Relaxed surfaces of Mo5ReTe7As (P1)

Miller indices refer to the conventional cell with roughly a = 7.1 Å, b = 7.1 Å, c = 7.1 Å, alpha = 90.8°, beta = 90.8°, gamma = 91.1°. A slab's termination, or an adsorbate's site, needn't be the most stable one. Unless it was free, the lattice is the bulk crystal's, which may come from another functional.

A (010) slab (2 As, 10 Mo, 2 Re and 14 Te atoms), relaxed in RPBE with the first 14 atoms held:
28
Lattice="7.2516 0 0 0.0712 7.2477 0 0 0 27.3814" pbc="T T F"
Te 5.381 4.231 6.01
Te 1.745 5.425 6.811
Te 4.496 0.741 7.09
Mo 3.147 3.132 7.112
Te 0.876 1.835 8.048
Mo 4.117 5.325 8.259
Mo 5.532 2.995 8.533
Re 1.94 4.163 9.236
Mo 3.293 1.776 9.46
Te 6.515 5.329 9.664
Te 2.95 6.397 10.614
Mo 4.267 3.956 10.653
As 5.501 1.666 10.768
Te 1.854 2.791 11.62
Te 5.467 4.419 13.251
Te 1.698 5.712 14.126
Te 4.431 0.911 14.25
Mo 3.06 3.336 14.243
Te 0.819 2.003 15.317
Mo 4.084 5.5 15.47
Mo 5.442 3.071 15.677
Re 1.891 4.301 16.442
Mo 3.236 1.925 16.62
Te 6.465 5.461 16.948
Mo 4.214 4.067 17.822
Te 2.933 6.55 17.843
As 5.519 1.92 17.971
Te 1.897 3.011 18.837

A (010) slab with H added as an adsorbate (2 As, 1 H, 10 Mo, 2 Re and 14 Te atoms), relaxed in RPBE with the first 14 atoms held:
29
Lattice="0.0712 7.2477 0 -7.2516 0 0 0 0 27.3814" pbc="T T F"
Te -1.871 4.231 6.01
Te -5.506 5.425 6.811
Te -2.756 0.741 7.09
Mo -4.105 3.132 7.112
Te -6.376 1.835 8.048
Mo -3.134 5.325 8.259
Mo -1.719 2.995 8.533
Re -5.311 4.163 9.236
Mo -3.958 1.776 9.46
Te -0.737 5.329 9.664
Te -4.302 6.397 10.614
Mo -2.985 3.956 10.653
As -1.751 1.666 10.768
Te -5.398 2.791 11.62
Te -1.802 4.414 13.258
Te -5.569 5.693 14.099
Mo -4.199 3.344 14.231
Te -2.841 0.924 14.307
Te -6.443 2.02 15.294
Mo -3.181 5.515 15.481
Mo -1.833 3.141 15.731
Re -5.375 4.322 16.45
Mo -4.043 1.96 16.661
Te -0.802 5.473 17.01
Mo -3.082 4.157 17.836
Te -4.403 6.562 17.836
As -1.788 1.819 17.972
Te -5.36 3.027 18.868
H -2.075 3.044 19.065

A (010) slab with H added as an adsorbate (2 As, 1 H, 10 Mo, 2 Re and 14 Te atoms), relaxed in RPBE with the first 14 atoms held:
29
Lattice="0.0712 7.2477 0 -7.2516 0 0 0 0 27.3814" pbc="T T F"
Te -5.376 3.021 6.008
As -1.755 1.918 6.872
Mo -3.056 4.072 7.028
Te -4.341 6.547 7.017
Te -0.808 5.464 7.919
Mo -4.036 1.925 8.213
Re -5.381 4.297 8.412
Mo -1.822 3.069 9.164
Mo -3.194 5.488 9.392
Te -6.449 1.982 9.521
Te -2.84 0.904 10.572
Mo -4.207 3.315 10.595
Te -5.582 5.668 10.759
Te -1.816 4.372 11.62
Te -5.442 2.722 13.224
As -1.791 1.628 14.051
Mo -3.026 3.877 14.19
Te -4.368 6.301 14.245
Te -0.794 5.234 15.227
Mo -4.007 1.682 15.381
Re -5.374 4.067 15.606
Mo -1.815 2.853 16.358
Mo -3.205 5.232 16.596
Te -6.451 1.685 16.712
Mo -4.23 3.005 17.712
Te -2.836 0.654 17.766
Te -5.581 5.346 18.039
H -0.881 3.205 18.073
Te -2.113 4.225 18.937

A (010) slab with Cl added as an adsorbate (2 As, 1 Cl, 10 Mo, 2 Re and 14 Te atoms), relaxed in RPBE with the first 14 atoms held:
29
Lattice="0.0712 7.2477 0 -7.2516 0 0 0 0 27.3814" pbc="T T F"
Te -1.871 4.231 6.01
Te -5.506 5.425 6.811
Te -2.756 0.741 7.09
Mo -4.105 3.132 7.112
Te -6.376 1.835 8.048
Mo -3.134 5.325 8.259
Mo -1.719 2.995 8.533
Re -5.311 4.163 9.236
Mo -3.958 1.776 9.46
Te -0.737 5.329 9.664
Te -4.302 6.397 10.614
Mo -2.985 3.956 10.653
As -1.751 1.666 10.768
Te -5.398 2.791 11.62
Te -1.831 4.457 13.253
Te -5.575 5.715 14.082
Te -2.829 0.966 14.309
Mo -4.204 3.367 14.25
Te -6.45 2.04 15.273
Mo -3.223 5.559 15.494
Mo -1.808 3.204 15.737
Re -5.375 4.346 16.446
Mo -4.067 1.969 16.692
Te -0.828 5.536 16.971
As -1.782 1.741 17.781
Mo -3.068 4.123 17.921
Te -4.382 6.56 17.862
Te -5.448 3.036 18.825
Cl -2 3.684 20.029

A (100) slab (2 As, 10 Mo, 2 Re and 14 Te atoms), relaxed in RPBE with the first 14 atoms held:
28
Lattice="7.2516 0 0 -0.0523 7.223 0 0 0 27.3909" pbc="T T F"
Te 2.908 5.354 6.007
Te 1.781 1.766 6.745
Mo 4.097 3.143 7.099
Te 6.479 4.534 7.092
Te 5.444 0.886 8.034
Re 1.896 4.084 8.235
Mo 4.184 5.496 8.487
Mo 3.051 1.88 9.183
Mo 5.451 3.33 9.455
Te 1.801 6.418 9.665
Te 0.802 2.919 10.548
Mo 3.232 4.232 10.635
As 5.448 5.544 10.773
Te 4.411 1.847 11.605
Te 2.756 5.351 13.299
Te 1.543 1.621 14.071
Mo 3.944 2.973 14.257
Te 6.369 4.381 14.309
Te 5.329 0.719 15.276
Re 1.779 3.931 15.493
Mo 4.138 5.303 15.709
Mo 2.975 1.681 16.384
Mo 5.361 3.145 16.632
Te 1.738 6.232 17.013
Te 0.698 2.75 17.799
Mo 3.184 4.014 17.849
As 5.237 5.408 18.034
Te 4.268 1.7 18.819

A (100) slab with H added as an adsorbate (2 As, 1 H, 10 Mo, 2 Re and 14 Te atoms), relaxed in RPBE with the first 14 atoms held:
29
Lattice="-0.0523 7.223 0 -7.2516 0 0 0 0 27.3909" pbc="T T F"
Te -4.343 5.354 6.007
Te -5.47 1.766 6.745
Mo -3.155 3.143 7.099
Te -0.772 4.534 7.092
Te -1.807 0.886 8.034
Re -5.355 4.084 8.235
Mo -3.068 5.496 8.487
Mo -4.201 1.88 9.183
Mo -1.801 3.33 9.455
Te -5.45 6.418 9.665
Te -6.449 2.919 10.548
Mo -4.019 4.232 10.635
As -1.803 5.544 10.773
Te -2.84 1.847 11.605
Te -4.447 5.328 13.312
Te -5.652 1.585 14.058
Mo -3.275 2.949 14.257
Te -0.86 4.33 14.368
Te -1.909 0.686 15.259
Re -5.454 3.9 15.502
Mo -3.13 5.272 15.768
Mo -4.262 1.671 16.42
Mo -1.913 3.072 16.684
Te -5.499 6.219 17.036
Te -6.532 2.672 17.799
Mo -4.133 3.982 17.854
As -1.837 5.331 18.022
Te -2.97 1.724 18.886
H -3.064 5.035 19.099

A (100) slab with H added as an adsorbate (2 As, 1 H, 10 Mo, 2 Re and 14 Te atoms), relaxed in RPBE with the first 14 atoms held:
29
Lattice="-0.0523 7.223 0 -7.2516 0 0 0 0 27.3909" pbc="T T F"
Te -2.984 1.736 6.021
As -1.996 5.432 6.832
Mo -4.053 4.044 7.021
Te -6.532 2.779 7.072
Te -5.497 6.249 7.886
Mo -1.871 3.164 8.214
Mo -4.257 1.697 8.47
Mo -3.088 5.312 9.166
Re -5.441 3.938 9.391
Te -1.887 0.725 9.527
Mo -3.267 2.969 10.593
Te -0.86 4.37 10.556
Te -5.653 1.611 10.807
Te -4.425 5.341 11.605
Te -2.756 1.807 13.266
As -1.784 5.57 14.078
Mo -3.932 4.202 14.204
Te -6.359 2.895 14.345
Te -5.345 6.387 15.22
Mo -1.728 3.276 15.414
Mo -4.094 1.852 15.695
Mo -2.912 5.463 16.375
Re -5.251 4.048 16.639
Te -1.648 0.864 16.827
Mo -3.015 3.071 17.752
Te -0.668 4.503 17.766
H -3.329 6.444 18.059
Te -5.37 1.743 18.152
Te -4.295 5.178 18.941

A (100) slab with Cl added as an adsorbate (2 As, 1 Cl, 10 Mo, 2 Re and 14 Te atoms), relaxed in RPBE with the first 14 atoms held:
29
Lattice="-0.0523 7.223 0 -7.2516 0 0 0 0 27.3909" pbc="T T F"
Te -2.984 1.736 6.021
As -1.996 5.432 6.832
Mo -4.053 4.044 7.021
Te -6.532 2.779 7.072
Te -5.497 6.249 7.886
Mo -1.871 3.164 8.214
Mo -4.257 1.697 8.47
Mo -3.088 5.312 9.166
Re -5.441 3.938 9.391
Te -1.887 0.725 9.527
Mo -3.267 2.969 10.593
Te -0.86 4.37 10.556
Te -5.653 1.611 10.807
Te -4.425 5.341 11.605
Te -2.756 1.802 13.231
As -1.679 5.445 14.105
Mo -3.908 4.162 14.223
Te -6.322 2.796 14.294
Te -5.354 6.34 15.185
Mo -1.68 3.278 15.453
Mo -4.125 1.754 15.691
Mo -2.976 5.4 16.411
Te -1.702 0.703 16.531
Re -5.24 4.004 16.606
Te -0.653 4.417 17.769
Mo -3.107 3.003 17.876
Te -5.485 1.654 18.029
Te -4.252 5.275 18.848
Cl -2.418 1.968 19.925

A (100) slab with Cl added as an adsorbate (2 As, 1 Cl, 10 Mo, 2 Re and 14 Te atoms), relaxed in RPBE with the first 14 atoms held:
29
Lattice="-0.0523 7.223 0 -7.2516 0 0 0 0 27.3909" pbc="T T F"
Te -4.343 5.354 6.007
Te -5.47 1.766 6.745
Mo -3.155 3.143 7.099
Te -0.772 4.534 7.092
Te -1.807 0.886 8.034
Re -5.355 4.084 8.235
Mo -3.068 5.496 8.487
Mo -4.201 1.88 9.183
Mo -1.801 3.33 9.455
Te -5.45 6.418 9.665
Te -6.449 2.919 10.548
Mo -4.019 4.232 10.635
As -1.803 5.544 10.773
Te -2.84 1.847 11.605
Te -4.462 5.313 13.296
Te -5.649 1.594 14.051
Mo -3.276 2.952 14.28
Te -0.883 4.336 14.346
Te -1.888 0.717 15.29
Re -5.466 3.891 15.506
Mo -3.157 5.321 15.747
Mo -4.276 1.711 16.436
Mo -1.899 3.104 16.746
Te -5.556 6.234 16.943
Te -6.504 2.757 17.838
As -1.726 5.407 17.824
Mo -4.077 4.087 17.931
Te -2.977 1.675 18.84
Cl -3.783 5.103 20.072
